Relaxed surfaces of TbCaAlTe4 (Pnma)

Miller indices refer to the conventional cell with roughly a = 15.4 Å, b = 8.9 Å, c = 7.1 Å. A slab's termination, or an adsorbate's site, needn't be the most stable one. Unless it was free, the lattice is the bulk crystal's, which may come from another functional.

A (100) slab (4 Al, 4 Ca, 4 Tb and 16 Te atoms), relaxed in r2SCAN+rVV10:
28
Lattice="7.1349 0 0 0 8.8803 0 0 0 31.0832" pbc="T T F"
Ca 7.076 6.66 8.226
Te 5.292 4.496 9.192
Te 5.292 8.825 9.192
Al 4.439 6.66 10.413
Te 1.83 2.22 10.508
Te 1.812 6.66 10.516
Tb 0.009 0.083 11.705
Tb 0.009 4.357 11.705
Te 5.42 6.66 12.848
Al 2.764 2.22 12.958
Te 5.381 2.22 13.048
Te 1.774 0.133 14.205
Te 1.774 4.308 14.205
Ca 3.519 6.66 15.364
Ca 7.087 2.22 15.719
Te 5.342 4.573 16.879
Te 5.342 8.748 16.879
Te 1.813 6.66 18.035
Al 6.332 6.66 18.125
Te 1.852 2.22 18.235
Tb 3.576 4.523 19.379
Tb 3.576 8.797 19.379
Te 5.38 2.22 20.567
Te 5.397 6.66 20.575
Al 0.872 2.22 20.67
Te 1.725 0.056 21.891
Te 1.725 4.384 21.891
Ca 3.509 2.22 22.857

A (101) slab (8 Al, 8 Ca, 8 Tb and 32 Te atoms), relaxed in r2SCAN+rVV10:
56
Lattice="8.8803 0 0 0 16.9742 0 0 0 28.0414" pbc="T T F"
Te 4.485 15.448 8.042
Te 8.835 15.448 8.042
Al 6.66 16.682 8.11
Te 6.66 7.882 8.6
Te 2.22 8.186 8.554
Al 2.22 10.614 9.212
Ca 6.66 13.49 9.25
Ca 6.66 4.969 9.383
Te 6.66 1.84 9.551
Te 2.22 1.994 9.729
Te 0.067 11.499 10.209
Te 4.373 11.499 10.209
Tb 0.147 0.116 10.742
Tb 4.294 0.116 10.742
Tb 4.538 8.35 10.679
Tb 8.783 8.35 10.679
Te 4.541 5.414 11.518
Te 8.779 5.414 11.518
Te 6.66 15.214 11.792
Te 2.22 15.154 11.882
Ca 2.22 3.483 12.451
Ca 2.22 12.079 12.545
Te 2.22 8.906 12.781
Al 6.66 6.173 12.909
Te 6.66 8.819 12.859
Te 0.124 1.433 13.522
Te 4.316 1.433 13.522
Al 2.22 16.87 13.909
Al 6.66 14.079 14.132
Te 4.564 12.542 14.519
Te 8.757 12.542 14.519
Al 2.22 7.802 15.132
Te 2.22 5.156 15.183
Te 6.66 5.069 15.261
Ca 6.66 1.896 15.497
Ca 6.66 10.492 15.591
Te 2.22 15.736 16.249
Te 6.66 15.796 16.16
Te 0.101 8.561 16.523
Te 4.339 8.561 16.523
Tb 4.587 13.859 17.3
Tb 8.734 13.859 17.3
Tb 0.098 5.625 17.362
Tb 4.343 5.625 17.362
Te 4.507 2.476 17.832
Te 8.813 2.476 17.832
Te 6.66 11.981 18.312
Te 2.22 12.135 18.49
Ca 2.22 9.006 18.658
Ca 2.22 0.485 18.792
Al 6.66 3.361 18.83
Te 2.22 6.093 19.441
Te 6.66 5.789 19.488
Al 2.22 14.267 19.931
Te 0.045 15.501 19.999
Te 4.395 15.501 19.999

A (111) slab (8 Al, 8 Ca, 8 Tb and 32 Te atoms), relaxed in r2SCAN+rVV10 with the first 15 atoms held:
56
Lattice="11.3915 0 0 4.4689 16.3753 0 0 0 26.7262" pbc="T T F"
Te 9.15 6.275 11.329
Al 4.443 1.902 11.991
Te 6.714 2.859 12.88
Te 13.051 15.149 12.921
Te 5.086 7.119 13.024
Te 3.451 10.99 13.037
Al 5.722 9.686 13.109
Tb 0 0 13.415
Tb 2.234 8.188 13.415
Al 10.138 6.69 13.72
Te 12.41 5.385 13.792
Te 10.775 9.257 13.805
Te 2.81 1.226 13.908
Te 9.146 13.516 13.949
Al 11.418 14.474 14.838
Te 1.699 0.798 7.652
Te 7.035 2.999 8.533
Tb 4.277 1.822 8.602
Te 13.745 15.439 8.678
Al 0.159 0.015 9.567
Te 11.044 11.973 10.081
Te 12.96 7.918 10.477
Tb 7.987 0.981 10.604
Te 3.403 3.855 10.576
Te 9.539 16.144 10.57
Ca 13.869 13.107 10.746
Ca 6.333 5.027 10.78
Ca 11.904 5.037 10.783
Tb 10.273 9.253 10.876
Ca 8.359 13.137 10.967
Te 7.316 10.229 11.15
Te 10.828 2.045 11.249
Te 5.459 14.472 11.243
Te 8.424 5.827 15.49
Te 6.595 10.188 15.609
Te 10.337 1.818 15.742
Te 5.269 14.311 15.737
Ca 7.298 2.793 15.934
Ca 9.681 11.102 15.94
Tb 8.138 15.635 15.895
Tb 5.716 7.317 15.983
Ca 3.661 11.573 15.974
Ca 1.676 3.356 16.139
Te 4.612 4.425 16.495
Te 2.91 8.552 16.535
Te 12.268 12.609 16.472
Te 10.869 16.333 16.64
Al 0.368 0.122 16.981
Al 12.253 7.591 17.699
Te 2.378 0.928 18.223
Tb 9.177 6.13 18.348
Te 10.249 8.994 18.31
Te 12.075 5.212 18.533
Al 5.989 4.902 18.574
Te 7.928 3.398 19.087
Te 6.397 7.355 19.056

A (011) slab (8 Al, 8 Ca, 8 Tb and 32 Te atoms), relaxed in r2SCAN+rVV10 with the first 20 atoms held:
56
Lattice="11.3915 0 0 0 15.4018 0 0 0 26.4992" pbc="T T F"
Te 2.886 9.021 11.731
Te 8.582 14.081 11.731
Tb 0 0 11.778
Te 2.81 1.32 11.825
Te 8.506 6.38 11.825
Tb 5.696 7.701 11.778
Ca 7.46 3.7 13.126
Ca 1.765 4.001 13.126
Te 10.377 2.507 13.247
Te 4.681 5.194 13.247
Te 10.373 10.208 13.252
Te 4.678 12.894 13.252
Al 1.253 9.006 13.763
Al 6.949 14.097 13.763
Tb 3.461 0 14.559
Te 6.312 1.138 14.555
Te 0.617 6.563 14.555
Tb 9.157 7.701 14.559
Te 6.306 8.839 14.563
Te 0.61 14.264 14.563
Te 3.375 10.227 7.574
Te 9.071 12.876 7.574
Al 5.345 9.01 8.528
Al 11.041 14.092 8.528
Te 10.704 8.744 8.71
Te 5.008 14.358 8.71
Te 10.726 1.171 8.93
Te 5.03 6.53 8.93
Tb 2.184 7.805 9.14
Tb 7.88 15.298 9.14
Te 6.726 2.537 10.154
Te 1.031 5.163 10.154
Al 4.794 0.924 10.283
Al 10.489 6.777 10.283
Te 6.747 10.227 10.272
Te 1.051 12.875 10.272
Ca 9.718 11.285 10.367
Ca 4.023 11.818 10.367
Al 11.258 1.272 15.44
Al 5.562 6.429 15.44
Te 2.184 2.491 15.796
Te 7.88 5.21 15.796
Te 2.25 10.18 15.885
Te 7.946 12.923 15.885
Ca 10.805 11.548 15.976
Ca 5.109 11.555 15.976
Tb 6.784 0.193 17.322
Tb 1.088 7.508 17.322
Te 9.821 8.926 17.261
Te 4.125 14.177 17.261
Te 9.802 1.012 17.534
Te 4.106 6.688 17.534
Ca 8.951 3.836 18.356
Ca 3.256 3.864 18.356
Te 6.102 2.619 18.861
Te 0.406 5.082 18.861
